Relaxed surfaces of BaHfN2 (P4/nmm)

Miller indices refer to the conventional cell with roughly a = 4.1 Å, c = 8.4 Å. A slab's termination, or an adsorbate's site, needn't be the most stable one. Unless it was free, the lattice is the bulk crystal's, which may come from another functional.

A (100) slab (6 Ba, 6 Hf and 12 N atoms), relaxed in r2SCAN:
24
Lattice="4.1326 0 0 0 8.3918 0 0 0 26.1315" pbc="T T F"
Ba 1.033 1.322 7.936
N 3.099 4.595 7.945
Hf 1.033 5.282 8.053
N 1.033 7.196 8.412
N 3.099 1.682 9.653
Hf 3.099 3.67 9.872
N 1.033 4.413 9.957
Ba 3.099 7.285 10.07
Ba 1.033 1.293 11.994
N 3.099 4.252 12.024
Hf 1.033 4.968 12.088
N 1.033 6.929 12.31
N 3.099 1.463 13.822
Hf 3.099 3.423 14.044
N 1.033 4.139 14.108
Ba 3.099 7.099 14.137
Ba 1.033 1.107 16.062
N 3.099 3.979 16.174
Hf 1.033 4.721 16.26
N 1.033 6.709 16.478
N 3.099 1.196 17.719
Hf 3.099 3.11 18.079
N 1.033 3.796 18.186
Ba 3.099 7.07 18.196

A (111) slab (8 Ba, 8 Hf and 16 N atoms), relaxed in r2SCAN:
32
Lattice="5.8444 0 0 2.9222 8.886 0 0 0 26.3667" pbc="T T F"
Hf 5.844 3.099 8.109
N 5.844 4.981 8.671
Ba 2.922 5.262 8.758
N 1.396 2.193 9.147
N 4.448 2.193 9.147
Ba 5.844 7.667 9.425
N 2.922 7.833 9.696
Hf 5.844 0.872 10.241
Hf 2.922 2.298 10.617
N 2.922 4.181 11.242
Ba 5.844 4.296 11.425
N 1.46 1.112 11.818
N 4.384 1.112 11.818
Ba 2.922 6.757 12.233
N 5.844 6.991 12.154
Hf 5.844 8.829 12.898
Hf 5.844 1.255 13.468
Ba 2.922 3.327 14.133
N 5.844 3.093 14.213
N 1.462 0.086 14.549
N 4.382 0.086 14.549
Ba 5.844 5.788 14.942
N 2.922 5.903 15.125
Hf 2.922 7.786 15.75
Hf 2.922 0.326 16.126
N 2.922 2.251 16.67
Ba 5.844 2.417 16.941
N 4.448 7.892 17.219
N 7.241 7.892 17.219
Ba 2.922 4.822 17.609
N 5.844 5.103 17.696
Hf 5.844 6.985 18.258

A (212) slab (14 Ba, 14 Hf and 28 N atoms), relaxed in r2SCAN:
56
Lattice="9.2407 0 0 1.8481 9.1698 0 0 0 27.9067" pbc="T T F"
Hf 9.424 6.513 8.026
Ba 6.938 3.848 8.118
N 7.704 7.405 8.43
N 9.389 4.653 8.684
N 7.15 1.609 9.332
N 10.397 7.559 9.376
Ba 3.122 4.797 9.735
Hf 5.999 7.218 9.671
Ba 0.515 2.018 9.784
Hf 8.745 8.888 9.874
N 5.881 5.282 10.186
N 4.19 8.131 10.177
N 3.124 2.307 10.938
N 6.934 8.457 11.037
Hf 2.336 7.832 11.172
Ba 8.766 5.495 11.356
Ba 5.936 2.781 11.498
Hf 3.195 0.413 11.551
N 9.693 8.878 11.821
N 2.354 5.995 11.951
N 8.817 2.915 12.437
N 1.381 0.062 12.681
Ba 5.059 6.249 13.043
Hf 7.855 8.583 12.99
Hf 8.788 1.09 13.214
Ba 2.284 3.477 13.235
N 4.152 0.443 13.525
N 7.833 6.751 13.739
N 5.104 3.679 14.168
N 6.937 0.817 14.382
Hf 2.301 0.17 14.692
Ba 1.412 6.953 14.672
Hf 5.082 1.847 14.917
Ba 7.878 4.18 14.863
N 0.468 1.198 15.225
N 4.12 7.515 15.469
N 1.342 4.434 15.956
N 3.244 1.551 16.086
Hf 7.893 0.847 16.355
Ba 7.001 7.649 16.408
Ba 4.171 4.935 16.551
Hf 1.36 2.598 16.734
N 6.003 1.973 16.87
N 9.813 8.123 16.968
N 8.747 2.299 17.73
N 7.056 5.148 17.721
Hf 4.192 1.542 18.033
Ba 3.181 8.411 18.123
Hf 6.938 3.211 18.236
Ba 9.815 5.633 18.172
N 2.54 2.87 18.53
N 5.787 8.821 18.575
N 3.548 5.776 19.223
N 5.233 3.025 19.477
Ba 5.999 6.581 19.788
Hf 3.513 3.917 19.88

A (201) slab (12 Ba, 12 Hf and 24 N atoms), relaxed in r2SCAN:
48
Lattice="4.1326 0 0 0 17.2849 0 0 0 28.4459" pbc="T T F"
Ba 1.033 6.507 8.096
N 1.033 8.87 9.066
Hf 1.033 10.822 9.135
N 1.033 3.178 9.185
N 3.099 11.508 9.178
Hf 3.099 3.708 9.412
N 3.099 5.716 9.576
Ba 1.033 14.845 9.916
Ba 3.099 8.419 10.665
N 1.033 17.23 10.931
Hf 1.033 1.916 11.006
N 3.099 2.703 11.208
N 1.033 11.276 11.173
Hf 3.099 12.027 11.246
N 3.099 14.026 11.486
Ba 1.033 5.541 11.925
Ba 3.099 16.709 12.523
N 1.033 8.251 12.861
Hf 1.033 10.215 13.102
N 1.033 2.308 13.187
N 3.099 10.931 13.194
Hf 3.099 3.001 13.365
N 3.099 4.959 13.658
Ba 1.033 13.861 13.855
Ba 3.099 7.62 14.591
N 1.033 16.522 14.788
Hf 1.033 1.195 15.081
N 3.099 1.888 15.259
N 1.033 10.55 15.252
Hf 3.099 11.266 15.343
N 3.099 13.23 15.584
Ba 1.033 4.772 15.923
Ba 3.099 15.94 16.521
N 1.033 7.455 16.96
N 1.033 1.493 17.238
Hf 1.033 9.454 17.2
N 3.099 10.206 17.273
Hf 3.099 2.28 17.44
N 3.099 4.251 17.515
Ba 1.033 13.063 17.781
Ba 3.099 6.636 18.53
N 1.033 15.765 18.87
Hf 1.033 0.488 19.034
N 3.099 1.018 19.261
N 1.033 9.973 19.268
Hf 3.099 10.659 19.311
N 3.099 12.611 19.379
Ba 3.099 14.974 20.35

A (313) slab (18 Ba, 18 Hf and 36 N atoms), relaxed in r2SCAN:
72
Lattice="9.3542 0 0 -1.8257 12.9402 0 0 0 27.5318" pbc="T T F"
Ba 6.03 0.168 8.087
Hf 2.925 2.057 8.221
N 2.403 0.154 8.403
N 4.755 2.319 8.915
Ba 4.164 9.144 9.277
N 8.175 0.687 9.356
Hf 1.065 11.286 9.405
N 1.698 2.642 9.642
N 0.498 9.277 9.616
Hf 0.725 0.708 9.906
N 2.998 11.46 9.955
Ba 7.259 3.088 10.106
Ba 4.002 5.08 10.323
Hf 1.041 7.455 10.556
N 6.324 9.546 10.631
N 0.545 5.415 10.824
N -0.344 11.791 10.836
N 2.981 7.635 11.088
Hf -1.119 9.717 11.093
Ba 5.426 11.99 11.399
Ba 4.034 1.243 11.474
Hf 1.204 3.525 11.564
N 6.47 5.41 11.613
N 0.571 1.384 11.948
N -0.327 7.891 12.047
Hf 8.321 5.769 12.268
N 3.009 3.786 12.367
Ba 5.465 7.916 12.539
N 6.567 1.66 12.622
Ba 2.226 10.19 12.662
Hf -0.61 12.448 12.894
N -0.328 3.917 13.156
N -1.231 10.377 13.191
Hf 8.375 1.864 13.407
N 1.218 12.667 13.631
Ba 5.519 4.075 13.738
Ba 2.235 6.258 13.794
N 4.71 10.605 13.901
Hf -0.621 8.469 14.125
N 7.159 12.896 14.341
N 8.082 6.416 14.375
Hf 6.538 10.825 14.638
Ba 5.528 0.143 14.87
N 1.187 8.672 14.91
Ba 2.288 2.417 14.993
N 4.745 6.547 15.165
Hf -0.567 4.563 15.264
N 8.081 2.442 15.485
N 7.183 8.948 15.584
N 1.284 4.923 15.919
Hf 6.55 6.807 15.967
Ba 3.72 9.089 16.058
Ba 0.502 11.283 16.133
Hf 8.873 0.615 16.438
N 4.773 2.698 16.444
N 7.209 4.918 16.708
N 6.272 11.481 16.696
N 1.43 0.786 16.901
Hf 6.713 2.877 16.976
Ba 3.752 5.253 17.208
Ba 0.495 7.244 17.425
Hf 7.029 9.624 17.626
N 2.93 11.813 17.576
N 7.256 1.056 17.915
N 6.055 7.691 17.89
Hf 4.863 11.987 18.127
N -0.421 9.645 18.176
Ba 3.59 1.188 18.255
N 2.999 8.014 18.617
N 5.351 10.178 19.128
Hf 4.829 8.275 19.311
Ba 1.724 10.164 19.444

A (101) slab (6 Ba, 6 Hf and 12 N atoms), relaxed in r2SCAN:
24
Lattice="4.1326 0 0 0 9.3542 0 0 0 26.1914" pbc="T T F"
Ba 1.033 5.883 8.076
N 1.033 2.308 8.433
Hf 3.099 2.792 8.769
N 3.099 4.733 9.351
N 1.033 8.085 9.447
Hf 1.033 0.652 9.919
N 3.099 1.392 10.287
Ba 3.099 7.239 10.926
Ba 1.033 4.033 11.587
N 1.033 0.546 12.134
Hf 3.099 1.196 12.449
N 1.033 6.538 13.025
N 3.099 3.042 13.166
Hf 1.033 8.384 13.742
N 3.099 9.033 14.057
Ba 3.099 5.547 14.604
Ba 1.033 2.34 15.265
N 1.033 8.188 15.905
Hf 3.099 8.927 16.272
N 3.099 1.494 16.744
N 1.033 4.847 16.84
Hf 1.033 6.788 17.423
N 3.099 7.271 17.758
Ba 3.099 3.697 18.116
